Relaxed structures: P2/c MgWO4(110) on R-3c InF3(10-14)

1 cell of MgWO4(110) on 1 of InF3(10-14), with [001] along [1-210]; the film is strained by +4.8% and +3.5% in the plane and −3.6% along its normal. The learned potential PET-MAD placed the film on the substrate, for up to three pairs of terminations. DFT then relaxed up to 6 Å on each side of the interface, with the rest of the substrate held and the rest of the film rigid, and the same atoms of each slab alone.

The interface (42 F, 14 In, 12 Mg, 48 O and 12 W atoms), relaxed in r2SCAN+rVV10:
128
Lattice="5.0827 0 0 0 7.6715 0 0 0 56" pbc="T T F"
F 1.116 3.408 7.245
F 3.954 7.295 7.283
In 0.065 2.79 8.75
In 5.019 6.635 8.76
F 0.828 0.858 8.879
F 4.273 4.696 8.854
F 3.441 2.084 9.668
F 1.65 5.92 9.667
F 0.933 3.143 10.604
F 4.158 6.971 10.619
F 1.75 0.426 11.596
In 2.567 2.33 11.572
F 3.331 4.262 11.59
In 2.513 6.166 11.575
F 4.245 1.588 12.517
F 0.838 5.421 12.517
F 1.673 2.641 13.43
F 3.409 6.476 13.43
In 0 1.873 14.398
F 4.277 3.791 14.398
In 0 5.709 14.398
F 0.805 7.627 14.398
F 3.409 1.105 15.366
F 1.673 4.941 15.366
F 0.868 2.172 16.265
F 4.215 6.008 16.265
In 2.541 1.405 17.233
F 3.347 3.323 17.233
In 2.541 5.24 17.233
F 1.736 7.158 17.233
F 4.215 0.637 18.201
F 0.868 4.473 18.201
F 1.673 1.704 19.1
F 3.409 5.54 19.1
In 0 0.936 20.068
F 4.277 2.854 20.068
In 0 4.772 20.068
F 0.805 6.69 20.068
F 3.409 0.169 21.036
F 1.673 4.004 21.036
F 0.9 1.264 21.87
F 4.155 5.114 21.86
In 2.541 0.471 22.893
F 3.335 2.394 22.882
In 2.541 4.307 22.923
F 1.745 6.231 22.914
F 1.261 1.055 24.385
F 3.892 4.816 24.389
F 1.322 3.822 24.546
F 3.79 7.634 24.481
In 0.059 0.542 25.949
F 4.27 2.407 26.033
In 5.027 4.345 26.034
F 0.733 6.279 26.029
F 1.69 1.305 26.961
O 3.254 5.121 26.973
F 4.237 0.238 27.888
O 0.914 4.111 27.952
Mg 2.601 1.192 28.597
W 2.535 5.161 28.587
O 3.552 3.066 28.745
O 1.75 6.756 28.71
O 0.78 1.742 29.533
O 4.104 5.437 29.533
W 0.045 3.354 29.649
Mg 5.08 7.304 29.7
O 1.652 4.364 30.238
O 3.345 0.57 30.407
O 4.441 3.363 31.328
O 1.03 7.24 31.469
Mg 2.706 4.302 32.001
W 2.649 0.586 32.084
O 1.894 2.187 32.198
O 3.67 6.189 32.205
O 4.24 0.87 32.998
O 0.934 4.891 32.991
W 0.161 6.478 33.126
Mg 0.091 2.768 33.176
O 1.784 7.493 33.728
O 3.421 3.699 33.873
O 4.509 6.472 34.794
O 1.065 2.679 34.935
W 2.684 3.696 35.54
Mg 2.754 7.403 35.49
O 3.689 1.629 35.665
O 1.913 5.285 35.67
O 0.956 0.323 36.457
O 4.262 3.973 36.464
W 0.183 1.91 36.592
Mg 0.113 5.871 36.642
O 1.806 2.925 37.194
O 3.443 6.802 37.339
O 4.531 1.903 38.26
O 1.087 5.783 38.401
Mg 2.776 2.835 38.956
W 2.706 6.8 39.006
O 1.935 0.717 39.136
O 3.711 4.732 39.131
O 0.978 3.426 39.923
O 4.284 7.076 39.93
Mg 0.135 1.303 40.108
W 0.204 5.013 40.058
O 1.827 6.029 40.661
O 3.465 2.234 40.805
O 4.553 5.007 41.726
O 1.109 1.215 41.867
Mg 2.798 5.939 42.422
W 2.728 2.232 42.472
O 3.733 0.164 42.597
O 1.957 3.821 42.602
O 4.291 2.515 43.409
O 1.01 6.547 43.416
W 0.23 0.459 43.499
Mg 0.222 4.407 43.662
O 1.848 1.474 44.105
O 3.603 5.362 44.285
O 4.613 0.518 45.196
O 1.403 4.3 45.302
Mg 2.905 1.632 45.761
W 2.963 5.24 46
O 3.954 3.318 46.152
O 2.325 6.938 46.207
Mg 0.511 7.401 46.712
O 1.211 1.829 46.943
O 4.6 5.631 46.905
W 0.497 3.531 47.2
O 2.018 4.559 47.612
O 4.903 3.401 48.753

The strained slab of P2/c MgWO4(110) alone (12 Mg, 48 O and 12 W atoms), relaxed in r2SCAN+rVV10:
72
Lattice="5.0827 0 0 0 7.6715 0 0 0 35.84" pbc="T T F"
O 3.135 5.34 6.937
O 0.924 4.148 8.072
W 2.443 5.154 8.474
O 3.39 3.126 8.803
O 1.729 6.853 8.767
Mg 2.412 1.337 8.988
O 0.59 1.805 9.485
O 4.078 5.392 9.554
W 5.048 3.512 9.725
Mg 0.031 7.087 9.936
O 1.505 4.42 10.421
O 3.388 0.531 10.509
O 4.394 3.347 11.429
O 1.075 7.244 11.601
Mg 2.703 4.318 12.061
W 2.692 0.583 12.208
O 1.911 2.169 12.288
O 3.712 6.203 12.301
O 4.271 0.88 13.117
O 0.966 4.902 13.109
W 0.192 6.489 13.244
Mg 0.122 2.778 13.294
O 1.815 7.504 13.847
O 3.452 3.71 13.991
O 4.54 6.482 14.912
O 1.096 2.69 15.053
Mg 2.785 7.414 15.609
W 2.715 3.707 15.658
O 3.72 1.639 15.784
O 1.944 5.296 15.789
O 0.987 0.334 16.575
O 4.293 3.984 16.583
W 0.214 1.921 16.71
Mg 0.144 5.882 16.76
O 1.837 2.936 17.313
O 3.474 6.813 17.457
O 4.562 1.914 18.378
O 1.118 5.794 18.52
Mg 2.807 2.846 19.075
W 2.737 6.811 19.125
O 3.742 4.743 19.25
O 1.966 0.728 19.255
O 1.009 3.437 20.041
O 4.315 7.087 20.049
Mg 0.166 1.314 20.227
W 0.235 5.024 20.176
O 1.858 6.04 20.779
O 3.496 2.245 20.924
O 4.583 5.018 21.845
O 1.14 1.226 21.986
Mg 2.829 5.949 22.541
W 2.759 2.243 22.591
O 3.764 0.175 22.716
O 1.988 3.832 22.721
O 4.322 2.526 23.527
O 1.041 6.558 23.535
W 0.261 0.47 23.617
Mg 0.253 4.418 23.781
O 1.879 1.485 24.223
O 3.634 5.373 24.404
O 4.644 0.528 25.315
O 1.434 4.311 25.42
Mg 2.936 1.643 25.879
W 2.994 5.251 26.119
O 3.985 3.329 26.27
O 2.356 6.949 26.325
Mg 0.542 7.412 26.83
O 4.631 5.642 27.023
O 1.242 1.84 27.062
W 0.528 3.542 27.318
O 2.049 4.57 27.731
O 4.934 3.412 28.871

The interface (42 F, 14 In, 12 Mg, 48 O and 12 W atoms), relaxed in r2SCAN+rVV10:
128
Lattice="5.0827 0 0 0 7.6715 0 0 0 56" pbc="T T F"
F 1.116 3.408 7.503
F 3.954 7.295 7.541
In 0.065 2.79 9.008
In 5.019 6.635 9.018
F 0.828 0.858 9.137
F 4.273 4.696 9.112
F 3.441 2.084 9.926
F 1.65 5.92 9.925
F 0.933 3.143 10.862
F 4.158 6.971 10.877
In 2.567 2.33 11.831
F 3.331 4.262 11.848
In 2.513 6.166 11.833
F 1.75 0.426 11.854
F 4.245 1.588 12.775
F 0.838 5.421 12.775
F 1.673 2.641 13.688
F 3.409 6.476 13.688
In 0 1.873 14.656
F 4.277 3.791 14.656
In 0 5.709 14.656
F 0.805 7.627 14.656
F 3.409 1.105 15.624
F 1.673 4.941 15.624
F 0.868 2.172 16.523
F 4.215 6.008 16.523
In 2.541 1.405 17.491
F 3.347 3.323 17.491
In 2.541 5.24 17.491
F 1.736 7.158 17.491
F 4.215 0.637 18.459
F 0.868 4.473 18.459
F 1.673 1.704 19.358
F 3.409 5.54 19.358
In 0 0.936 20.326
F 4.277 2.854 20.326
In 0 4.772 20.326
F 0.805 6.69 20.326
F 3.409 0.169 21.294
F 1.673 4.004 21.294
F 0.916 1.23 22.154
F 4.16 5.051 22.173
F 3.322 2.459 23.15
In 2.627 0.504 23.154
In 2.451 4.335 23.186
F 1.769 6.298 23.167
F 4.218 7.528 24.352
F 0.844 3.913 24.466
F 1.527 1.109 24.778
F 3.446 4.774 24.937
F 3.745 1.856 26.043
In 0.182 0.4 26.122
F 1.275 6.05 26.099
In 4.943 4.461 26.292
F 1 2.785 26.854
F 4.029 6.515 26.872
O 1.816 0.526 27.486
O 3.27 3.879 27.541
Mg 2.387 6.139 27.82
W 2.724 2.136 27.924
O 4.21 1.363 28.494
O 0.704 5.147 28.482
O 1.867 2.42 29.476
O 3.505 6.168 29.581
Mg 0.168 1.432 30.187
W 0.039 5.152 30.163
O 4.377 3.553 30.328
O 1.101 7.236 30.296
O 3.423 0.867 31.134
O 1.621 4.885 31.095
W 2.671 6.937 31.244
Mg 2.592 3.026 31.32
O 4.279 5.925 31.847
O 0.869 2.045 32.007
O 1.983 6.931 32.927
O 3.622 3.051 33.068
Mg 0.228 5.999 33.623
W 0.158 2.034 33.673
O 4.47 0.445 33.803
O 1.163 4.102 33.798
O 1.736 1.758 34.597
O 3.513 5.408 34.59
W 2.739 3.821 34.725
Mg 2.67 7.531 34.775
O 4.362 2.805 35.328
O 0.917 6.6 35.472
O 2.005 3.827 36.393
O 3.644 7.619 36.534
Mg 0.25 2.896 37.09
W 0.18 6.602 37.139
O 1.185 0.999 37.265
O 4.492 5.013 37.269
O 3.535 2.304 38.056
O 1.758 6.326 38.064
W 2.761 0.718 38.191
Mg 2.692 4.428 38.241
O 4.384 7.373 38.794
O 0.939 3.496 38.938
O 2.027 0.724 39.859
O 3.666 4.516 40
W 0.202 3.499 40.605
Mg 0.272 7.464 40.556
O 4.513 1.91 40.736
O 1.207 5.567 40.731
O 1.78 3.222 41.53
O 3.557 6.873 41.522
Mg 2.714 1.324 41.707
W 2.783 5.286 41.657
O 4.406 4.27 42.26
O 0.961 0.393 42.404
O 2.067 5.295 43.319
O 3.713 1.381 43.485
Mg 0.352 4.328 44.025
W 0.22 0.39 44.053
O 1.305 2.442 44.219
O 4.549 6.468 44.189
O 3.661 3.796 44.991
O 1.724 0.086 45.145
W 2.886 2.217 45.163
Mg 2.748 5.84 45.183
O 4.479 1.158 45.749
O 1.065 4.934 45.825
O 2.25 2.166 46.814
O 3.599 5.793 46.939
Mg 0.844 0.871 47.082
W 0.186 5.379 47.371
O 0.863 6.908 48.044
O 0.209 4.04 48.453

The strained slab of P2/c MgWO4(110) alone (12 Mg, 48 O and 12 W atoms), relaxed in r2SCAN+rVV10:
72
Lattice="5.0827 0 0 0 7.6715 0 0 0 35.84" pbc="T T F"
O 2.776 3.293 7.13
O 2.104 0.432 7.527
W 2.794 1.949 8.209
Mg 2.15 6.445 8.466
O 4.463 1.532 8.649
O 0.739 5.151 8.76
O 1.914 2.395 9.752
O 3.585 6.169 9.824
Mg 0.237 1.475 10.399
W 0.096 5.117 10.408
O 1.255 7.234 10.429
O 4.402 3.539 10.585
O 3.509 0.853 11.392
O 1.675 4.894 11.368
W 2.755 6.931 11.529
Mg 2.628 3.011 11.551
O 4.344 5.949 12.096
O 0.906 2.037 12.267
O 2.014 6.939 13.181
O 3.653 3.06 13.322
W 0.19 2.043 13.927
Mg 0.26 6.008 13.877
O 4.501 0.454 14.057
O 1.195 4.111 14.053
O 3.545 5.417 14.844
O 1.768 1.766 14.852
W 2.771 3.83 14.979
Mg 2.702 7.54 15.029
O 4.394 2.814 15.582
O 0.949 6.609 15.726
O 2.037 3.836 16.647
O 3.675 7.628 16.788
Mg 0.281 2.904 17.343
W 0.212 6.611 17.393
O 1.217 1.008 17.519
O 4.523 5.022 17.523
O 3.567 2.313 18.31
O 1.79 6.335 18.318
W 2.793 0.726 18.445
Mg 2.724 4.437 18.495
O 4.416 7.382 19.048
O 0.971 3.505 19.192
O 2.058 0.733 20.113
O 3.697 4.525 20.255
Mg 0.303 7.472 20.81
W 0.234 3.508 20.86
O 4.545 1.919 20.99
O 1.239 5.576 20.985
O 1.812 3.231 21.784
O 3.589 6.881 21.776
W 2.815 5.295 21.911
Mg 2.745 1.333 21.962
O 4.438 4.279 22.514
O 0.993 0.402 22.659
O 2.099 5.304 23.573
O 3.744 1.389 23.739
W 0.252 0.399 24.307
Mg 0.384 4.337 24.279
O 4.58 6.477 24.443
O 1.337 2.451 24.473
O 3.693 3.805 25.245
O 1.756 0.095 25.398
W 2.918 2.226 25.417
Mg 2.779 5.849 25.437
O 4.511 1.167 26.003
O 1.097 4.942 26.079
O 2.282 2.175 27.068
O 3.631 5.801 27.193
Mg 0.875 0.879 27.337
W 0.218 5.388 27.625
O 0.895 6.917 28.298
O 0.24 4.049 28.707
